Relaxed structures: Fm-3m NbN(100) on Fm-3m VN(100)

8 cells of NbN(100) on 9 of VN(100), with [010] along [011]; the film is strained by −1.3% and −1.3% in the plane and +0.7% along its normal. The learned potential PET-MAD placed the film on the substrate, for up to three pairs of terminations. DFT then relaxed up to 6 Å on each side of the interface, with the rest of the substrate held and the rest of the film rigid, and the same atoms of each slab alone.

The interface (102 N, 48 Nb and 54 V atoms), relaxed in r2SCAN+rVV10:
204
Lattice="8.6962 0 0 0 8.6962 0 0 0 38.4" pbc="T T F"
N 0.005 0.003 7.115
N 2.903 0.003 7.115
N 5.802 0.003 7.115
N 0.005 2.902 7.115
N 2.903 2.902 7.115
N 5.802 2.902 7.115
N 0.005 5.801 7.115
N 2.903 5.801 7.115
N 5.802 5.801 7.115
V 1.45 1.45 7.364
V 4.349 1.45 7.364
V 7.247 1.45 7.364
V 1.45 4.349 7.364
V 4.349 4.349 7.364
V 7.247 4.349 7.364
V 1.45 7.248 7.364
V 4.349 7.248 7.364
V 7.247 7.248 7.364
V 0.002 2.895 9.165
V 2.901 2.895 9.165
V 5.8 2.895 9.165
V 0.002 5.794 9.165
V 2.901 5.794 9.165
V 5.8 5.794 9.165
V 0.002 8.693 9.165
V 2.901 8.693 9.165
V 5.8 8.693 9.165
N 1.453 1.447 9.276
N 4.352 1.447 9.276
N 7.251 1.447 9.276
N 1.453 4.346 9.276
N 4.352 4.346 9.276
N 7.251 4.346 9.276
N 1.453 7.245 9.276
N 4.352 7.245 9.276
N 7.251 7.245 9.276
N 0 0 11.311
N 2.899 0 11.311
N 5.798 0 11.311
V 1.449 1.449 11.311
V 4.348 1.449 11.311
V 7.247 1.449 11.311
N 0 2.899 11.311
N 2.899 2.899 11.311
N 5.798 2.899 11.311
V 1.449 4.348 11.311
V 4.348 4.348 11.311
V 7.247 4.348 11.311
N 0 5.798 11.311
N 2.899 5.798 11.311
N 5.798 5.798 11.311
V 1.449 7.247 11.311
V 4.348 7.247 11.311
V 7.247 7.247 11.311
V 0.028 0.008 13.286
V 5.852 0.017 13.309
N 4.351 1.449 13.308
V 2.849 2.905 13.311
V 5.801 2.945 13.308
V 8.68 2.857 13.287
V 2.929 5.77 13.284
V 5.762 5.812 13.286
V 8.686 5.792 13.34
V 2.906 8.648 13.311
N 1.458 1.435 13.406
N 7.247 1.455 13.409
N 1.43 4.343 13.366
N 4.34 4.34 13.407
N 7.247 4.357 13.369
N 1.453 7.226 13.366
N 7.256 7.243 13.369
N 4.359 7.25 13.407
N 2.896 0 15.372
V 4.348 1.437 15.354
N 0 2.903 15.433
N 2.903 2.901 15.368
N 5.801 2.896 15.371
N 0.004 5.799 15.427
N 2.898 5.794 15.43
N 5.803 5.797 15.434
N 0 8.693 15.429
N 5.796 8.69 15.373
V 1.459 4.335 15.482
V 7.244 4.344 15.492
V 7.244 7.249 15.49
V 1.461 7.253 15.484
V 1.42 1.45 15.579
V 7.274 1.452 15.585
V 4.352 4.378 15.584
V 4.347 7.219 15.584
V 2.977 0.071 17.324
V 5.734 0.069 17.326
V 2.965 2.827 17.32
V 5.732 2.828 17.323
N 4.352 1.451 17.388
V 0.004 3.045 17.404
V 2.748 5.789 17.396
V 5.945 5.802 17.402
V 8.686 5.795 17.403
V 0.004 8.545 17.396
N 1.464 4.33 17.561
N 7.226 4.328 17.568
N 1.467 7.261 17.558
N 7.23 7.266 17.568
N 1.47 1.448 17.702
N 7.228 1.45 17.713
N 4.348 4.328 17.7
N 4.348 7.267 17.715
Nb 2.17 1.449 19.71
Nb 6.524 1.451 19.721
Nb 4.347 3.627 19.707
Nb 4.35 7.968 19.717
N 8.694 5.804 19.792
N 4.359 1.428 20.243
N 2.185 3.615 20.24
N 6.497 3.618 20.236
N 2.193 7.994 20.236
N 6.504 7.99 20.239
N 0.012 1.447 20.349
Nb 0.001 3.714 20.29
Nb 2.085 5.795 20.285
N 4.349 5.784 20.347
Nb 6.602 5.794 20.28
Nb 0.003 7.901 20.274
N 4.319 3.575 22.133
N 2.204 1.484 22.162
N 6.548 1.479 22.184
Nb 0.012 5.778 22.215
N 4.34 7.935 22.243
Nb 0.041 1.403 22.446
Nb 4.364 1.433 22.425
Nb 2.194 3.62 22.443
Nb 6.437 3.604 22.448
N 8.668 3.585 22.446
Nb 4.368 5.716 22.441
N 2.204 5.834 22.443
N 6.533 5.825 22.436
N 8.683 7.938 22.428
Nb 2.193 8.06 22.448
Nb 6.472 8.059 22.452
Nb 2.126 1.357 24.42
Nb 6.461 1.367 24.442
Nb 4.411 3.685 24.396
N 8.663 5.842 24.475
Nb 4.397 8.06 24.502
N 4.291 1.536 24.69
N 8.638 1.511 24.674
N 2.276 3.491 24.685
N 6.577 3.509 24.669
Nb 0.095 3.677 24.669
Nb 2.131 5.67 24.67
Nb 6.487 5.686 24.674
N 4.311 5.865 24.668
N 2.239 7.876 24.661
N 6.565 7.885 24.664
Nb 0.065 8.04 24.655
Nb -0.001 1.439 26.819
N 2.174 1.439 26.819
Nb 4.348 1.439 26.819
N 6.522 1.439 26.819
N -0.001 3.613 26.819
Nb 2.174 3.613 26.819
N 4.348 3.613 26.819
Nb 6.522 3.613 26.819
Nb -0.001 5.787 26.819
N 2.174 5.787 26.819
Nb 4.348 5.787 26.819
N 6.522 5.787 26.819
N -0.001 7.961 26.819
Nb 2.174 7.961 26.819
N 4.348 7.961 26.819
Nb 6.522 7.961 26.819
N 0.004 1.441 28.987
N 4.352 1.441 28.987
N 2.178 3.615 28.987
N 6.526 3.615 28.987
N 0.004 5.789 28.987
N 4.352 5.789 28.987
N 2.178 7.963 28.987
N 6.526 7.963 28.987
Nb 2.178 1.441 29.188
Nb 6.527 1.441 29.188
Nb 0.004 3.615 29.188
Nb 4.352 3.615 29.188
Nb 2.178 5.79 29.188
Nb 6.527 5.79 29.188
Nb 0.004 7.964 29.188
Nb 4.352 7.964 29.188
Nb 0.009 1.439 31.117
Nb 4.357 1.439 31.117
Nb 2.184 3.613 31.117
Nb 6.532 3.613 31.117
Nb 0.009 5.787 31.117
Nb 4.357 5.787 31.117
Nb 2.184 7.961 31.117
Nb 6.532 7.961 31.117
N 2.184 1.44 31.405
N 6.532 1.44 31.405
N 0.01 3.614 31.405
N 4.358 3.614 31.405
N 2.184 5.788 31.405
N 6.532 5.788 31.405
N 0.01 7.962 31.405
N 4.358 7.962 31.405

The strained slab of Fm-3m NbN(100) alone (48 N and 48 Nb atoms), relaxed in r2SCAN+rVV10:
96
Lattice="8.6962 0 0 0 8.6962 0 0 0 25.6" pbc="T T F"
N 0.069 1.236 7.057
N 4.417 1.236 7.056
N 2.223 3.409 7.057
N 6.571 3.409 7.058
N 0.069 5.584 7.056
N 4.417 5.584 7.057
N 2.223 7.758 7.057
N 6.571 7.757 7.057
Nb 2.258 1.236 7.429
Nb 6.606 1.235 7.429
Nb 0.034 3.411 7.429
Nb 4.382 3.411 7.428
Nb 2.258 5.584 7.429
Nb 6.606 5.584 7.429
Nb 0.034 7.759 7.428
Nb 4.382 7.759 7.428
Nb 4.316 1.227 9.377
Nb 8.664 1.227 9.377
Nb 2.324 3.409 9.377
Nb 6.672 3.409 9.377
Nb 4.315 5.575 9.377
Nb 8.663 5.575 9.376
Nb 2.324 7.758 9.377
Nb 6.672 7.758 9.377
N 2.142 1.235 9.53
N 6.49 1.235 9.53
N 0.15 3.401 9.53
N 4.498 3.401 9.53
N 2.142 5.583 9.53
N 6.49 5.583 9.53
N 0.15 7.749 9.53
N 4.498 7.749 9.53
N 4.303 1.218 11.63
N 8.651 1.217 11.63
N 2.339 3.403 11.628
N 6.688 3.402 11.629
N 4.302 5.566 11.63
N 8.65 5.565 11.629
N 2.339 7.751 11.629
N 6.688 7.75 11.628
Nb 2.12 1.229 11.771
Nb 6.468 1.228 11.771
Nb 0.175 3.391 11.773
Nb 4.523 3.391 11.773
Nb 2.119 5.577 11.771
Nb 6.467 5.577 11.771
Nb 0.175 7.738 11.773
Nb 4.523 7.739 11.773
Nb 0.055 1.215 13.904
N 2.229 1.215 13.904
Nb 4.403 1.215 13.904
N 6.577 1.215 13.904
N 0.055 3.389 13.904
Nb 2.229 3.389 13.904
N 4.403 3.389 13.904
Nb 6.577 3.389 13.904
Nb 0.055 5.563 13.904
N 2.229 5.563 13.904
Nb 4.403 5.563 13.904
N 6.577 5.563 13.904
N 0.055 7.737 13.904
Nb 2.229 7.737 13.904
N 4.403 7.737 13.904
Nb 6.577 7.737 13.904
N 0.059 1.216 16.072
N 4.408 1.216 16.072
N 2.233 3.39 16.072
N 6.582 3.39 16.072
N 0.059 5.564 16.072
N 4.408 5.564 16.072
N 2.233 7.738 16.072
N 6.582 7.738 16.072
Nb 2.234 1.217 16.273
Nb 6.582 1.217 16.273
Nb 0.06 3.391 16.273
Nb 4.408 3.391 16.273
Nb 2.234 5.565 16.273
Nb 6.582 5.565 16.273
Nb 0.06 7.739 16.273
Nb 4.408 7.739 16.273
Nb 0.065 1.214 18.202
Nb 4.413 1.214 18.202
Nb 2.239 3.389 18.202
Nb 6.587 3.389 18.202
Nb 0.065 5.563 18.202
Nb 4.413 5.563 18.202
Nb 2.239 7.737 18.202
Nb 6.587 7.737 18.202
N 2.239 1.215 18.49
N 6.588 1.215 18.49
N 0.065 3.389 18.49
N 4.413 3.389 18.49
N 2.239 5.564 18.49
N 6.588 5.564 18.49
N 0.065 7.738 18.49
N 4.413 7.738 18.49
